Relaxed surfaces of TiZnAl8Pt4Ni6 (I-4)

Miller indices refer to the conventional cell with roughly a = 9.4 Å, c = 5.8 Å. A slab's termination, or an adsorbate's site, needn't be the most stable one. Unless it was free, the lattice is the bulk crystal's, which may come from another functional.

A (120) slab (32 Al, 24 Ni, 16 Pt, 4 Ti and 4 Zn atoms), relaxed in RPBE:
80
Lattice="5.9732 0 0 0 21.3976 0 0 0 21.2573" pbc="T T F"
Zn 3.006 8.56 7.205
Al 3.013 12.894 7.34
Al 2.962 21.35 7.342
Al 3.042 4.224 7.401
Al 5.927 4.262 7.447
Ti 0.009 8.552 7.376
Al 5.963 12.875 7.369
Pt 1.505 15.038 7.361
Al 0.026 17.217 7.37
Al 2.96 17.226 7.361
Al 0.022 21.357 7.392
Pt 1.499 2.118 7.469
Pt 1.508 6.341 7.548
Pt 1.496 10.78 7.513
Ni 4.481 15.038 7.494
Ni 4.479 2.125 7.554
Ni 4.442 6.36 7.603
Ni 4.469 10.734 7.63
Ni 1.503 19.29 7.575
Ni 4.473 19.299 7.568
Al 2.999 2.179 9.521
Al 5.956 2.189 9.51
Al 5.936 6.35 9.547
Ni 1.481 8.521 9.544
Zn 0.004 14.983 9.514
Ti 2.97 14.986 9.466
Al 0.042 19.313 9.522
Al 2.952 19.297 9.532
Ni 1.495 0.006 9.6
Pt 4.482 0.025 9.572
Ni 1.516 4.279 9.636
Ni 4.456 4.268 9.609
Al 3.014 6.366 9.598
Pt 4.484 8.548 9.573
Al 0.058 10.674 9.58
Al 2.93 10.674 9.605
Pt 4.456 12.786 9.642
Ni 1.498 17.19 9.615
Pt 4.473 17.188 9.564
Ni 1.51 12.818 9.679
Pt 1.469 2.193 11.616
Ni 4.496 2.16 11.578
Ni 1.469 10.71 11.649
Ni 4.502 10.699 11.622
Ni 4.485 19.186 11.642
Al 3.044 4.304 11.678
Al 5.916 4.304 11.653
Pt 1.498 6.43 11.685
Ni 4.467 6.458 11.713
Al 0.027 8.612 11.659
Al 2.949 8.629 11.71
Al 0.013 12.8 11.737
Al 2.969 12.79 11.747
Pt 1.495 14.954 11.685
Ni 4.481 14.972 11.658
Al 3.029 17.062 11.736
Al 5.938 17.079 11.725
Pt 1.487 19.187 11.693
Zn 2.99 21.393 11.743
Ti 5.957 21.39 11.791
Ni 1.482 4.244 13.627
Pt 4.482 4.199 13.745
Ni 1.455 8.618 13.655
Pt 4.494 8.637 13.709
Ni 1.492 12.853 13.703
Ni 1.486 17.077 13.689
Ni 4.49 17.086 13.682
Al 2.94 10.717 13.81
Pt 4.485 12.86 13.789
Ni 1.494 21.338 13.763
Al 0.026 2.084 13.918
Al 2.976 2.103 13.888
Ti 2.995 6.427 13.882
Al 0.056 10.754 13.856
Al 3.008 15.019 13.866
Al 5.949 15.026 13.915
Al 5.947 19.15 13.897
Al 3.013 19.159 13.888
Pt 4.491 21.338 13.896
Zn 0.02 6.419 14.053

A (120) slab with C added as an adsorbate (32 Al, 1 C, 24 Ni, 16 Pt, 4 Ti and 4 Zn atoms), relaxed in RPBE with the first 40 atoms held:
81
Lattice="5.9732 0 0 0 21.3976 0 0 0 21.2573" pbc="T T F"
Zn 3.006 8.56 5.955
Ti 0.009 8.552 6.126
Al 3.013 12.894 6.09
Al 5.963 12.875 6.119
Pt 1.505 15.038 6.111
Al 0.026 17.217 6.12
Al 2.96 17.226 6.111
Al 2.962 21.35 6.092
Al 0.022 21.357 6.142
Pt 1.499 2.118 6.219
Al 3.042 4.224 6.151
Al 5.927 4.262 6.197
Ni 4.481 15.038 6.244
Ni 4.479 2.125 6.304
Pt 1.508 6.341 6.298
Pt 1.496 10.78 6.263
Ni 1.503 19.29 6.325
Ni 4.473 19.299 6.318
Ni 4.442 6.36 6.353
Ni 4.469 10.734 6.38
Ti 2.97 14.986 8.216
Ni 1.495 0.006 8.35
Pt 4.482 0.025 8.322
Al 2.999 2.179 8.271
Al 5.956 2.189 8.26
Al 5.936 6.35 8.297
Al 3.014 6.366 8.348
Ni 1.481 8.521 8.294
Pt 4.484 8.548 8.323
Al 0.058 10.674 8.33
Zn 0.004 14.983 8.264
Pt 4.473 17.188 8.314
Al 0.042 19.313 8.272
Al 2.952 19.297 8.282
Ni 1.516 4.279 8.386
Ni 4.456 4.268 8.359
Al 2.93 10.674 8.355
Ni 1.51 12.818 8.429
Pt 4.456 12.786 8.392
Ni 1.498 17.19 8.365
Ni 4.497 2.172 10.326
Pt 1.474 2.199 10.367
Al 3.044 4.318 10.424
Al 5.92 4.316 10.399
Pt 1.498 6.451 10.434
Al 0.028 8.637 10.41
Ni 1.47 10.743 10.41
Ni 4.503 10.726 10.387
Pt 1.469 14.971 10.435
Ni 4.488 14.969 10.382
Al 3.017 17.075 10.428
Ni 4.485 19.216 10.368
Zn 2.994 0.009 10.5
Ti 5.952 0.007 10.534
Ni 4.468 6.479 10.458
Al 2.95 8.652 10.46
Al 0.01 12.811 10.473
Al 2.97 12.81 10.498
Pt 1.468 19.198 10.455
Al 5.921 17.1 10.574
Ni 1.486 4.274 12.374
Ni 1.458 8.643 12.403
Pt 4.484 4.235 12.489
Pt 4.496 8.661 12.46
Ni 1.472 12.883 12.453
Pt 4.508 12.894 12.544
Ni 4.22 17.136 12.541
Ni 1.47 21.382 12.519
Al 2.987 2.128 12.631
Ti 2.995 6.454 12.63
Al 2.946 10.75 12.56
Al 0.06 10.771 12.617
Al 2.994 14.972 12.597
Ni 1.776 17.141 12.556
Al 3.007 19.297 12.619
Al 0.034 2.135 12.67
Al 5.961 15.057 12.688
Al 5.946 19.177 12.663
Pt 4.527 21.375 12.666
Zn 0.024 6.448 12.8
C 0.005 17.116 12.957

A (120) slab with C added as an adsorbate (32 Al, 1 C, 24 Ni, 16 Pt, 4 Ti and 4 Zn atoms), relaxed in RPBE with the first 40 atoms held:
81
Lattice="5.9732 0 0 0 21.3976 0 0 0 21.2573" pbc="T T F"
Zn 3.006 8.56 5.955
Ti 0.009 8.552 6.126
Al 3.013 12.894 6.09
Al 5.963 12.875 6.119
Pt 1.505 15.038 6.111
Al 0.026 17.217 6.12
Al 2.96 17.226 6.111
Al 2.962 21.35 6.092
Al 0.022 21.357 6.142
Pt 1.499 2.118 6.219
Al 3.042 4.224 6.151
Al 5.927 4.262 6.197
Ni 4.481 15.038 6.244
Ni 4.479 2.125 6.304
Pt 1.508 6.341 6.298
Pt 1.496 10.78 6.263
Ni 1.503 19.29 6.325
Ni 4.473 19.299 6.318
Ni 4.442 6.36 6.353
Ni 4.469 10.734 6.38
Ti 2.97 14.986 8.216
Ni 1.495 0.006 8.35
Pt 4.482 0.025 8.322
Al 2.999 2.179 8.271
Al 5.956 2.189 8.26
Al 5.936 6.35 8.297
Al 3.014 6.366 8.348
Ni 1.481 8.521 8.294
Pt 4.484 8.548 8.323
Al 0.058 10.674 8.33
Zn 0.004 14.983 8.264
Pt 4.473 17.188 8.314
Al 0.042 19.313 8.272
Al 2.952 19.297 8.282
Ni 1.516 4.279 8.386
Ni 4.456 4.268 8.359
Al 2.93 10.674 8.355
Ni 1.51 12.818 8.429
Pt 4.456 12.786 8.392
Ni 1.498 17.19 8.365
Ni 4.487 2.173 10.324
Al 0.062 8.608 10.304
Pt 1.473 2.207 10.367
Al 3.048 4.327 10.432
Al 5.909 4.318 10.415
Pt 1.527 6.424 10.437
Ni 1.504 10.735 10.428
Ni 4.459 10.712 10.405
Pt 1.493 14.967 10.44
Ni 4.477 14.98 10.419
Pt 1.481 19.207 10.437
Ni 4.483 19.209 10.385
Zn 2.987 0.011 10.495
Ti 5.955 0.012 10.54
Ni 4.455 6.482 10.453
Al 2.964 8.632 10.515
Al 0.008 12.819 10.485
Al 2.967 12.802 10.484
Al 3.026 17.081 10.484
Al 5.934 17.096 10.474
Ni 1.489 4.261 12.373
Pt 4.766 8.72 12.427
Ni 1.28 8.779 12.378
Ni 1.477 17.116 12.434
Ni 4.486 17.129 12.43
Pt 4.449 4.229 12.504
Ni 1.523 12.893 12.452
Pt 4.437 12.909 12.543
Ni 1.484 21.374 12.516
Al 2.962 2.133 12.649
Al 0.052 10.911 12.603
Al 2.996 15.079 12.63
Al 3.009 19.198 12.627
Al 5.943 19.185 12.644
Pt 4.491 21.379 12.648
Al 0.01 2.143 12.65
Zn 0.019 6.391 12.742
Ti 2.978 6.634 12.744
Al 2.944 10.697 12.658
Al 5.939 15.059 12.665
C 2.891 8.598 13.205
